Relaxed structures from a DFT study of these cases:
- a 2-atom Co cluster on Si0.5Ge0.5(100)-(2×1), with one H on each dimer atom
- a single Co adatom on Si0.5Ge0.5(100)-(2×1), with one H on each dimer atom
- a 3-atom Co cluster on Si0.5Ge0.5(100)-(2×1), with one H on each dimer atom

They can include metastable forms and reference structures, such as a clean host or a free molecule. Learned potentials proposed many of the starting structures, and made any amorphous part.

A slab (Co2Ge28H24Si28), relaxed in PBEsol with the first 32 atoms held:
82
Lattice="11.0667 0 0 0 11.0667 0 0 0 29.1" pbc="T T F"
H 3.598 0.842 2.015
H 9.121 0.841 2.006
H 4.704 1.916 2.021
H 10.257 1.954 2.036
H 0.807 3.582 2.037
H 6.372 3.599 2.017
H 1.93 4.685 2.029
H 7.483 4.721 2.046
H 9.133 6.326 2.044
H 3.584 6.371 2
H 4.724 7.488 2.036
H 10.237 7.505 2.044
H 0.831 9.102 2.049
H 6.342 9.119 2.042
H 1.928 10.234 2.017
H 7.467 10.225 2.018
Ge 2.767 0 2.959
Ge 8.3 0 2.959
Si 0 2.767 2.959
Ge 5.533 2.767 2.959
Ge 2.767 5.533 2.959
Si 8.3 5.533 2.959
Si 0 8.3 2.959
Si 5.533 8.3 2.959
Si 1.383 1.383 4.343
Ge 6.917 1.383 4.343
Si 4.15 4.15 4.343
Ge 9.683 4.15 4.343
Si 1.383 6.917 4.343
Si 6.917 6.917 4.343
Ge 4.15 9.683 4.343
Ge 9.683 9.683 4.343
Si 2.731 2.8 5.669
Si 0.046 5.527 5.693
Ge 5.541 5.518 5.723
Ge 2.751 8.276 5.742
Si 8.267 8.3 5.687
Si 5.549 11.05 5.718
Ge 0 0.042 5.765
Ge 8.323 2.745 5.797
Ge 4.096 1.36 6.996
Ge 9.667 6.903 7.003
Si 6.913 4.146 7.096
Si 1.383 4.157 7.096
Si 1.407 9.706 7.06
Si 9.708 1.393 7.231
Ge 4.153 6.895 7.214
Ge 6.946 9.693 7.165
Si 2.692 0.031 8.369
Ge 5.505 2.733 8.396
Si 8.259 5.555 8.362
Ge 0.008 8.338 8.375
Si 11.049 2.864 8.516
Ge 2.744 5.46 8.635
Si 5.593 8.268 8.578
Ge 8.364 -0.001 8.691
Si 1.358 1.514 9.844
Si 4.192 9.648 9.846
Ge 9.594 4.261 9.86
Si 6.994 6.839 9.862
Ge 1.299 6.975 9.923
Ge 6.774 1.388 9.98
Ge 4.16 3.974 9.998
Si 9.871 9.645 9.953
Co 2.761 0.015 10.58
Si 6.029 5.059 11.093
Si 10.515 6.064 11.141
Ge 8.821 7.805 11.123
Ge 7.737 3.319 11.161
Si 4.968 0.409 11.27
Ge 2.339 8.762 11.26
Si 0.585 10.509 11.286
Ge 3.289 2.232 11.583
Co 1.238 1.351 12.014
H 5.7 5.478 12.5
H 10.865 5.657 12.546
H 8.163 3.009 12.618
H 8.393 8.172 12.563
H 5.45 11.01 12.615
H 2.772 8.357 12.686
H 10.974 1.679 12.754
H 0.428 2.441 12.796

A slab (Co2Ge28H24Si28), relaxed in rev-vdW-DF2 with the first 32 atoms held:
82
Lattice="11.0667 0 0 0 11.0667 0 0 0 29.1" pbc="T T F"
H 3.598 0.842 2.015
H 9.121 0.841 2.006
H 4.704 1.916 2.021
H 10.257 1.954 2.036
H 0.807 3.582 2.037
H 6.372 3.599 2.017
H 1.93 4.685 2.029
H 7.483 4.721 2.046
H 9.133 6.326 2.044
H 3.584 6.371 2
H 4.724 7.488 2.036
H 10.237 7.505 2.044
H 0.831 9.102 2.049
H 6.342 9.119 2.042
H 1.928 10.234 2.017
H 7.467 10.225 2.018
Ge 2.767 0 2.959
Ge 8.3 0 2.959
Si 0 2.767 2.959
Ge 5.533 2.767 2.959
Ge 2.767 5.533 2.959
Si 8.3 5.533 2.959
Si 0 8.3 2.959
Si 5.533 8.3 2.959
Si 1.383 1.383 4.343
Ge 6.917 1.383 4.343
Si 4.15 4.15 4.343
Ge 9.683 4.15 4.343
Si 1.383 6.917 4.343
Si 6.917 6.917 4.343
Ge 4.15 9.683 4.343
Ge 9.683 9.683 4.343
Si 2.732 2.797 5.686
Si 0.048 5.53 5.709
Ge 5.545 5.515 5.743
Si 8.265 8.297 5.704
Si 5.544 11.054 5.74
Ge 0.006 0.042 5.791
Ge 8.323 2.746 5.824
Ge 2.744 8.28 5.766
Ge 4.091 1.357 7.047
Ge 9.665 6.9 7.04
Si 6.912 4.145 7.142
Si 1.381 4.157 7.119
Si 1.409 9.707 7.115
Ge 6.946 9.694 7.199
Si 9.714 1.398 7.272
Ge 4.154 6.897 7.251
Si 2.687 0.031 8.448
Si 8.254 5.556 8.419
Ge 0.005 8.335 8.439
Ge 5.505 2.735 8.466
Si 11.057 2.868 8.562
Si 5.588 8.277 8.631
Ge 8.372 0.002 8.749
Ge 2.744 5.449 8.682
Si 1.369 1.541 9.923
Ge 9.595 4.258 9.932
Si 6.984 6.844 9.926
Ge 1.294 6.955 10.004
Si 4.206 9.636 9.958
Si 9.868 9.643 10.033
Ge 6.779 1.384 10.071
Ge 4.147 3.97 10.089
Co 2.753 0.019 10.674
Si 6.012 5.084 11.189
Si 10.513 6.051 11.248
Ge 8.804 7.809 11.222
Ge 7.736 3.327 11.272
Si 4.979 0.391 11.378
Ge 2.354 8.735 11.364
Si 0.577 10.5 11.386
Ge 3.285 2.244 11.742
Co 1.187 1.37 12.104
H 5.679 5.526 12.587
H 10.87 5.631 12.645
H 8.178 3.016 12.732
H 8.357 8.189 12.66
H 5.467 10.984 12.716
H 0.288 2.47 12.846
H 2.79 8.336 12.799
H 10.892 1.717 12.857

A slab (Co3Ge28H24Si28, net moment 5 μB), relaxed in r2SCAN+rVV10 with the first 32 atoms held:
83
Lattice="11.0667 0 0 0 11.0667 0 0 0 29.1" pbc="T T F"
H 3.598 0.842 2.015
H 9.121 0.841 2.006
H 4.704 1.916 2.021
H 10.257 1.954 2.036
H 0.807 3.582 2.037
H 6.372 3.599 2.017
H 1.93 4.685 2.029
H 7.483 4.721 2.046
H 9.133 6.326 2.044
H 3.584 6.371 2
H 4.724 7.488 2.036
H 10.237 7.505 2.044
H 0.831 9.102 2.049
H 6.342 9.119 2.042
H 1.928 10.234 2.017
H 7.467 10.225 2.018
Ge 2.767 0 2.959
Ge 8.3 0 2.959
Si 0 2.767 2.959
Ge 5.533 2.767 2.959
Ge 2.767 5.533 2.959
Si 8.3 5.533 2.959
Si 0 8.3 2.959
Si 5.533 8.3 2.959
Si 1.383 1.383 4.343
Ge 6.917 1.383 4.343
Si 4.15 4.15 4.343
Ge 9.683 4.15 4.343
Si 1.383 6.917 4.343
Si 6.917 6.917 4.343
Ge 4.15 9.683 4.343
Ge 9.683 9.683 4.343
Si 2.733 2.791 5.68
Si 0.036 5.537 5.698
Ge 5.541 5.519 5.717
Si 8.293 8.284 5.678
Si 5.522 11.062 5.708
Ge -0.001 0.044 5.766
Ge 8.334 2.74 5.785
Ge 2.741 8.29 5.759
Ge 4.083 1.354 7.04
Ge 9.696 6.925 7.042
Si 1.359 4.142 7.084
Si 6.935 4.158 7.062
Si 1.381 9.706 7.086
Ge 6.945 9.694 7.079
Si 9.711 1.401 7.23
Ge 4.163 6.895 7.208
Ge 5.532 2.761 8.357
Si 8.282 5.541 8.358
Si 2.754 10.988 8.435
Si 0.014 2.833 8.538
Ge 0.034 8.347 8.456
Si 5.633 8.326 8.546
Ge 2.632 5.505 8.637
Ge 8.301 11.065 8.608
Si 1.385 1.376 9.797
Si 7.019 6.843 9.849
Ge 6.793 1.422 9.934
Ge 4.19 4.051 9.908
Ge 9.633 4.264 9.866
Co 4.405 6.878 9.942
Si 4.173 9.616 9.855
Si 9.727 9.645 9.904
Ge 1.372 7.126 10.106
Co 2.672 10.903 10.878
Ge 7.761 3.319 11.125
Si 6.035 5.085 11.108
Ge 8.804 7.804 11.148
Si 4.999 0.414 11.171
Si 10.549 6.072 11.151
Si 0.111 10.968 11.174
Ge 3.24 2.224 11.256
Co 3.078 8.274 11.277
H 4.252 7.117 11.558
H 10.467 0.763 12.167
Ge 1.483 9.373 12.337
H 5.768 5.407 12.535
H 5.436 0.06 12.55
H 8.146 2.999 12.58
H 10.798 5.644 12.559
H 8.351 8.172 12.568
H 2.825 2.66 12.667

A slab (Co3Ge28H24Si28, net moment 1 μB), relaxed in r2SCAN+rVV10 with the first 32 atoms held:
83
Lattice="11.0667 0 0 0 11.0667 0 0 0 29.1" pbc="T T F"
H 3.598 0.842 2.015
H 9.121 0.841 2.006
H 4.704 1.916 2.021
H 10.257 1.954 2.036
H 0.807 3.582 2.037
H 6.372 3.599 2.017
H 1.93 4.685 2.029
H 7.483 4.721 2.046
H 9.133 6.326 2.044
H 3.584 6.371 2
H 4.724 7.488 2.036
H 10.237 7.505 2.044
H 0.831 9.102 2.049
H 6.342 9.119 2.042
H 1.928 10.234 2.017
H 7.467 10.225 2.018
Ge 2.767 0 2.959
Ge 8.3 0 2.959
Si 0 2.767 2.959
Ge 5.533 2.767 2.959
Ge 2.767 5.533 2.959
Si 8.3 5.533 2.959
Si 0 8.3 2.959
Si 5.533 8.3 2.959
Si 1.383 1.383 4.343
Ge 6.917 1.383 4.343
Si 4.15 4.15 4.343
Ge 9.683 4.15 4.343
Si 1.383 6.917 4.343
Si 6.917 6.917 4.343
Ge 4.15 9.683 4.343
Ge 9.683 9.683 4.343
Si 2.727 2.805 5.674
Si 0.041 5.539 5.696
Ge 5.537 5.522 5.721
Ge 2.784 8.236 5.726
Si 8.256 8.313 5.689
Si 5.535 11.062 5.735
Ge 0.018 0.033 5.757
Ge 8.294 2.766 5.772
Ge 4.066 1.361 7.029
Ge 9.661 6.924 7.001
Si 1.388 4.177 7.093
Si 6.903 4.154 7.097
Si 1.455 9.659 7.053
Si 9.68 1.429 7.193
Ge 4.173 6.886 7.233
Ge 6.931 9.691 7.178
Ge 5.498 2.742 8.405
Si 8.264 5.558 8.357
Ge 0.035 8.314 8.394
Si 2.702 11.034 8.411
Co 0.102 0.11 8.482
Si 11.056 2.879 8.488
Ge 2.704 5.504 8.648
Si 5.56 8.295 8.612
Ge 8.363 0.013 8.692
Si 6.991 6.847 9.845
Si 1.298 1.54 9.878
Ge 9.615 4.278 9.853
Ge 6.816 1.44 9.987
Ge 4.179 4.042 9.991
Ge 1.397 7.095 10.007
Si 9.874 9.64 9.988
Si 4.19 9.501 10.087
Co 2.818 0.056 10.58
Si 6.041 5.091 11.113
Si 10.584 6.077 11.104
Ge 8.825 7.772 11.118
Si 0.699 10.491 11.106
Si 5.084 0.319 11.21
Ge 7.769 3.354 11.171
Ge 3.334 2.19 11.427
Ge 2.477 8.669 11.685
Co 1.274 1.364 12.06
H 0.155 0.328 12.439
H 5.713 5.516 12.505
H 10.877 5.66 12.508
H 8.402 8.16 12.545
H 5.498 0.066 12.619
H 0.927 2.789 12.633
H 8.199 3.027 12.611
H 0.281 2.259 12.889

A slab (Co3Ge28H24Si28, net moment 1 μB), relaxed in PBEsol with the first 32 atoms held:
83
Lattice="11.0667 0 0 0 11.0667 0 0 0 29.1" pbc="T T F"
H 3.598 0.842 2.015
H 9.121 0.841 2.006
H 4.704 1.916 2.021
H 10.257 1.954 2.036
H 0.807 3.582 2.037
H 6.372 3.599 2.017
H 1.93 4.685 2.029
H 7.483 4.721 2.046
H 9.133 6.326 2.044
H 3.584 6.371 2
H 4.724 7.488 2.036
H 10.237 7.505 2.044
H 0.831 9.102 2.049
H 6.342 9.119 2.042
H 1.928 10.234 2.017
H 7.467 10.225 2.018
Ge 2.767 0 2.959
Ge 8.3 0 2.959
Si 0 2.767 2.959
Ge 5.533 2.767 2.959
Ge 2.767 5.533 2.959
Si 8.3 5.533 2.959
Si 0 8.3 2.959
Si 5.533 8.3 2.959
Si 1.383 1.383 4.343
Ge 6.917 1.383 4.343
Si 4.15 4.15 4.343
Ge 9.683 4.15 4.343
Si 1.383 6.917 4.343
Si 6.917 6.917 4.343
Ge 4.15 9.683 4.343
Ge 9.683 9.683 4.343
Si 2.728 2.795 5.659
Si 0.038 5.54 5.692
Ge 5.546 5.516 5.719
Si 8.3 8.28 5.685
Si 5.537 11.056 5.712
Ge 11.045 0.061 5.769
Ge 8.323 2.747 5.799
Ge 2.745 8.28 5.761
Ge 4.085 1.364 7.004
Si 1.364 4.143 7.057
Si 6.934 4.165 7.094
Ge 9.701 6.916 7.054
Si 1.369 9.709 7.056
Ge 6.975 9.702 7.103
Ge 4.176 6.884 7.217
Si 9.698 1.414 7.256
Ge 5.51 2.755 8.371
Si 8.281 5.556 8.391
Si 2.708 11.043 8.371
Si 11.063 2.879 8.529
Si 5.654 8.301 8.536
Ge 0.037 8.372 8.456
Ge 2.644 5.49 8.611
Ge 8.316 0.006 8.677
Si 1.377 1.415 9.732
Si 4.119 9.616 9.704
Ge 4.155 4.051 9.911
Ge 9.616 4.273 9.892
Co 4.66 6.703 9.878
Si 7.017 6.862 9.865
Ge 6.708 1.386 9.975
Ge 1.41 7.071 10.021
Si 9.778 9.65 9.964
Co 2.679 10.927 10.727
Co 3.164 8.168 11.017
Ge 7.659 3.366 11.119
Si 5.944 5.147 11.145
Si 4.87 0.404 11.248
Si 10.569 6.093 11.168
Ge 8.814 7.806 11.172
Si 0.263 10.964 11.154
Ge 3.181 2.213 11.269
H 4.251 6.996 11.38
Ge 1.795 9.375 12.234
H 10.729 0.687 12.284
H 5.384 0.034 12.61
H 8.027 3.095 12.605
H 5.746 5.387 12.614
H 10.845 5.668 12.585
H 8.387 8.167 12.614
H 2.678 2.639 12.667

A slab (Co3Ge28H24Si28, net moment 1 μB), relaxed in rev-vdW-DF2 with the first 32 atoms held:
83
Lattice="11.0667 0 0 0 11.0667 0 0 0 29.1" pbc="T T F"
H 3.598 0.842 2.015
H 9.121 0.841 2.006
H 4.704 1.916 2.021
H 10.257 1.954 2.036
H 0.807 3.582 2.037
H 6.372 3.599 2.017
H 1.93 4.685 2.029
H 7.483 4.721 2.046
H 9.133 6.326 2.044
H 3.584 6.371 2
H 4.724 7.488 2.036
H 10.237 7.505 2.044
H 0.831 9.102 2.049
H 6.342 9.119 2.042
H 1.928 10.234 2.017
H 7.467 10.225 2.018
Ge 2.767 0 2.959
Ge 8.3 0 2.959
Si 0 2.767 2.959
Ge 5.533 2.767 2.959
Ge 2.767 5.533 2.959
Si 8.3 5.533 2.959
Si 0 8.3 2.959
Si 5.533 8.3 2.959
Si 1.383 1.383 4.343
Ge 6.917 1.383 4.343
Si 4.15 4.15 4.343
Ge 9.683 4.15 4.343
Si 1.383 6.917 4.343
Si 6.917 6.917 4.343
Ge 4.15 9.683 4.343
Ge 9.683 9.683 4.343
Si 2.731 2.792 5.677
Si 0.041 5.541 5.71
Ge 5.55 5.512 5.743
Si 8.3 8.273 5.701
Si 5.533 11.059 5.734
Ge 11.053 0.059 5.794
Ge 8.324 2.748 5.826
Ge 2.739 8.283 5.781
Ge 4.082 1.363 7.053
Si 1.364 4.141 7.084
Si 6.935 4.162 7.143
Ge 9.701 6.913 7.095
Si 1.371 9.707 7.108
Ge 6.977 9.699 7.133
Si 9.704 1.415 7.294
Ge 4.173 6.889 7.255
Ge 5.514 2.751 8.446
Si 2.715 11.029 8.441
Si 8.28 5.553 8.453
Ge 0.043 8.364 8.527
Si 0.01 2.874 8.571
Si 5.654 8.307 8.592
Ge 8.323 -0.001 8.729
Ge 2.639 5.49 8.663
Si 1.377 1.407 9.797
Si 4.114 9.601 9.801
Si 7.025 6.862 9.948
Ge 4.16 4.065 10.002
Ge 9.635 4.267 9.962
Co 4.654 6.759 10.007
Si 9.781 9.652 10.043
Ge 6.714 1.366 10.066
Ge 1.428 7.076 10.123
Co 2.672 10.924 10.836
Ge 7.693 3.339 11.235
Co 3.141 8.214 11.173
Si 0.235 10.994 11.244
Si 5.974 5.141 11.254
Si 10.585 6.08 11.279
Ge 8.817 7.812 11.28
Si 4.87 0.395 11.367
Ge 3.173 2.229 11.375
H 4.235 7.054 11.533
H 10.669 0.762 12.322
Ge 1.78 9.434 12.435
H 5.392 0.015 12.721
H 8.082 3.06 12.72
H 5.761 5.4 12.716
H 10.863 5.633 12.687
H 8.36 8.188 12.717
H 2.644 2.66 12.77
